Relaxed point defects in Sc2Ni3 (Immm)

Each is one defect in a periodic cell, named by the atoms that it adds and removes. Nearby atoms may have rearranged, and its site needn't be the most stable one. Unless it was free, the lattice is the bulk crystal's, which may come from another functional.

One interstitial H atom (HNi6Sc4), relaxed in r2SCAN with the lattice free:
11
Lattice="0 4.8812 0.0001 6.1094 7.3219 -3.7634 4.0579 14.6439 -7.5513" pbc="T T T"
Sc 8.213 21.968 -9.027
Ni 6.101 15.926 -7.553
Ni 6.101 18.247 -7.553
Ni 8.152 19.527 -7.588
Ni 4.055 14.646 -7.417
Sc 4.04 12.205 -6.021
Sc 6.034 14.646 -5.295
Ni 4.076 8.589 -3.752
Ni 4.076 10.94 -3.752
Sc 2.063 4.883 -2.242
H 2.032 7.324 -1.27
